Relaxed surfaces of Cu3Co3Se8 (R-3m)

Miller indices refer to the conventional cell with roughly a = 7.1 Å, c = 17.4 Å. A slab's termination, or an adsorbate's site, needn't be the most stable one. Unless it was free, the lattice is the bulk crystal's, which may come from another functional.

A (0001) slab (12 Co, 12 Cu and 32 Se atoms), relaxed in r2SCAN:
56
Lattice="7.0339 0 0 0 12.1831 0 0 0 25.9274" pbc="T T F"
Cu 0 0.25 7.428
Se 3.517 4.516 8.5
Se 0 10.395 8.569
Se 1.761 1.071 8.704
Se 5.273 1.071 8.704
Se 0 4.107 8.714
Se 1.849 7.078 8.658
Se 5.185 7.078 8.658
Se 3.517 10.193 8.692
Cu 3.517 2.451 9.713
Cu 0 8.184 9.746
Co 0 2.069 10.003
Co 1.774 5.129 9.994
Co 5.26 5.129 9.994
Co 3.517 8.13 9.959
Co 1.762 11.225 9.988
Co 5.272 11.225 9.988
Se 1.842 9.211 11.24
Se 5.192 9.211 11.24
Se 0 0.036 11.259
Se 1.658 3.136 11.307
Se 5.376 3.136 11.307
Se 3.517 6.132 11.269
Se 0 5.882 11.404
Se 3.517 11.953 11.401
Cu 3.517 1.981 12.292
Cu 0 8.096 12.311
Cu 3.517 10.128 12.937
Cu 0 4.086 12.991
Cu 0 0.05 13.636
Cu 3.517 6.117 13.616
Se 0 2.26 14.526
Se 3.517 8.332 14.523
Se 1.859 11.078 14.62
Se 5.175 11.078 14.62
Se 3.517 1.994 14.669
Se 1.675 5.002 14.687
Se 5.359 5.002 14.687
Se 0 8.081 14.659
Co 1.755 2.988 15.94
Co 5.279 2.988 15.94
Co 1.743 9.084 15.933
Co 5.291 9.084 15.933
Co 3.517 12.145 15.925
Co 0 6.083 15.969
Cu 3.517 6.029 16.181
Cu 0 11.763 16.215
Se 1.756 0.959 17.223
Se 5.278 0.959 17.223
Se 0 4.021 17.235
Se 3.517 10.106 17.214
Se 1.668 7.135 17.27
Se 5.366 7.135 17.27
Se 3.517 3.818 17.358
Se 0 9.697 17.428
Cu 3.517 1.78 18.499

A (0001) slab (6 Co, 6 Cu and 16 Se atoms), relaxed in r2SCAN with the first 11 atoms held:
28
Lattice="7.0339 0 0 -3.517 6.0915 0 0 0 25.2181" pbc="T T F"
Se 0 0 11.278
Se -1.621 3.125 11.354
Se 1.621 3.125 11.354
Se 0 5.932 11.354
Cu 3.517 2.031 12.254
Cu 0 4.061 12.964
Cu 0 0 13.673
Se 3.517 2.031 14.65
Se 0 2.19 14.573
Se -1.621 4.997 14.573
Se 1.621 4.997 14.573
Cu 0 0 7.283
Cu 3.517 2.031 8.249
Se 1.623 0.937 8.643
Se 5.411 0.937 8.643
Se 3.517 4.218 8.643
Se 0 4.061 8.745
Co 0 2.041 10.025
Co -1.75 5.071 10.025
Co 1.75 5.071 10.025
Co 3.517 0.019 15.911
Co 1.775 3.036 15.911
Co 5.259 3.036 15.911
Cu 0 0 16.298
Se 0 4.061 17.2
Se 1.922 1.11 17.279
Se 5.112 1.11 17.279
Se 3.517 3.872 17.279

A (01-12) slab (9 Co, 9 Cu and 24 Se atoms), relaxed in r2SCAN with the first 14 atoms held:
42
Lattice="7.0339 0 0 0 7.1574 0 0 0 28.0702" pbc="T T F"
Se 3.517 0.009 12.086
Se 3.517 3.965 12.153
Co 1.758 5.552 12.207
Co 5.275 5.552 12.207
Se 0 3.937 12.327
Se 0 7.139 12.261
Cu 3.517 1.981 13.445
Se 1.621 5.546 14.572
Se 5.413 5.546 14.572
Cu 0 0.245 14.715
Co 0 3.823 14.715
Se 1.621 2.101 14.857
Se 5.413 2.101 14.857
Cu 3.517 5.666 15.984
Se 0 0.371 7.106
Se 3.517 3.383 7.115
Se 0 3.443 7.171
Se 3.517 0.325 7.303
Co 1.737 1.896 7.459
Co 5.297 1.896 7.459
Cu 0 5.512 8.367
Cu 3.517 3.739 9.629
Co 3.517 0.169 9.715
Se 1.907 1.867 9.659
Se 5.126 1.867 9.659
Se 1.891 5.593 9.819
Se 5.143 5.593 9.819
Cu 0 1.973 11.03
Se 0 3.711 17.114
Se 0 0.514 17.157
Co 1.782 2.107 17.224
Co 5.252 2.107 17.224
Se 3.517 0.507 17.257
Se 3.517 3.705 17.287
Cu 0 5.639 18.465
Co 3.517 0.398 19.496
Se 1.875 2.068 19.654
Se 5.159 2.068 19.654
Cu 3.517 4.098 19.668
Cu 0 0.507 19.954
Se 1.884 5.966 19.981
Se 5.15 5.966 19.981

A (01-15) slab (12 Co, 12 Cu and 32 Se atoms), relaxed in r2SCAN with the first 23 atoms held:
56
Lattice="7.0339 0 0 3.517 11.7393 0 0 0 27.5061" pbc="T T F"
Se 7.034 3.216 11.261
Se 5.138 9.291 11.456
Se 8.93 9.291 11.456
Co 3.517 10.91 12.063
Se 1.621 0.789 12.67
Se 5.413 0.789 12.67
Se 3.517 6.864 12.866
Se 7.034 6.764 13.012
Cu 3.517 4.518 13.187
Cu 7.034 2.406 13.593
Co 5.275 8.275 13.593
Co 8.792 8.275 13.593
Cu 3.517 0.294 13.998
Se 3.517 9.787 14.173
Se 7.034 9.687 14.32
Se 1.621 4.023 14.515
Se 5.413 4.023 14.515
Co 7.034 5.641 15.122
Se 5.413 7.26 15.729
Se 8.654 7.26 15.729
Se 7.034 1.595 15.924
Se 3.517 1.496 16.07
Cu 3.517 10.989 16.245
Se 1.82 2.98 8.413
Se 5.214 2.98 8.413
Cu 7.034 4.497 8.804
Co 3.517 4.336 9.254
Se 3.517 0.541 9.537
Se 1.89 6.005 9.482
Se 5.144 6.005 9.482
Se 7.034 0.3 9.939
Co 1.769 1.835 10.544
Co 5.265 1.835 10.544
Cu 3.517 7.6 10.528
Cu 7.034 10.325 10.687
Cu 7.034 5.64 10.988
Se 3.517 3.262 11.214
Co 1.752 3.005 16.652
Co 5.282 3.005 16.652
Cu 7.034 8.801 16.692
Cu 3.517 6.82 17.07
Se 7.034 4.524 17.235
Se 3.517 4.454 17.403
Se 5.434 10.5 17.518
Se 8.634 10.5 17.518
Co 3.517 0.361 18.149
Se 1.768 1.872 18.794
Se 5.266 1.872 18.794
Cu 7.034 0.145 18.873
Se 7.034 8.065 19.118
Se 3.517 7.986 19.152
Cu 3.517 3.285 19.407
Co 5.273 9.511 19.518
Co 8.795 9.511 19.518
Se 7.034 10.917 20.295
Se 3.517 10.519 20.754

A (10-14) slab (9 Co, 9 Cu and 24 Se atoms), relaxed in r2SCAN:
42
Lattice="7.0339 0 0 0 10.0351 0 0 0 24.9172" pbc="T T F"
Se 4.88 6.021 7.042
Se 1.964 5.148 7.056
Cu 7.016 6.053 7.656
Se 6.854 2.509 8.606
Se 3.589 2.876 8.703
Co 1.582 3.825 8.772
Co 3.595 5.277 8.822
Se 3.6 7.68 8.98
Se 0.058 7.946 9.037
Cu 0.064 0.287 9.125
Se 5.187 5.342 10.543
Se 1.865 5.248 10.57
Co 1.788 7.639 10.616
Co 5.3 7.715 10.628
Cu 3.562 1.563 10.665
Cu 6.937 3.741 10.67
Se 5.378 0.03 10.793
Se 1.767 10.008 10.773
Se 3.529 7.494 12.184
Se 0.024 7.753 12.253
Co 0.056 0.087 12.459
Cu 3.612 5.105 12.459
Se 0.024 2.457 12.664
Se 3.529 2.715 12.733
Se 5.378 0.145 14.124
Se 1.767 0.202 14.144
Cu 6.937 6.469 14.247
Co 5.3 2.495 14.289
Co 1.788 2.571 14.301
Se 1.865 4.962 14.347
Cu 3.562 8.647 14.252
Se 5.187 4.868 14.374
Cu 0.064 9.923 15.793
Se 0.058 2.264 15.88
Se 3.6 2.53 15.937
Co 3.595 4.933 16.095
Co 1.582 6.385 16.145
Se 3.589 7.333 16.214
Se 6.854 7.701 16.312
Cu 7.016 4.157 17.262
Se 4.88 4.189 17.875
Se 1.964 5.061 17.861
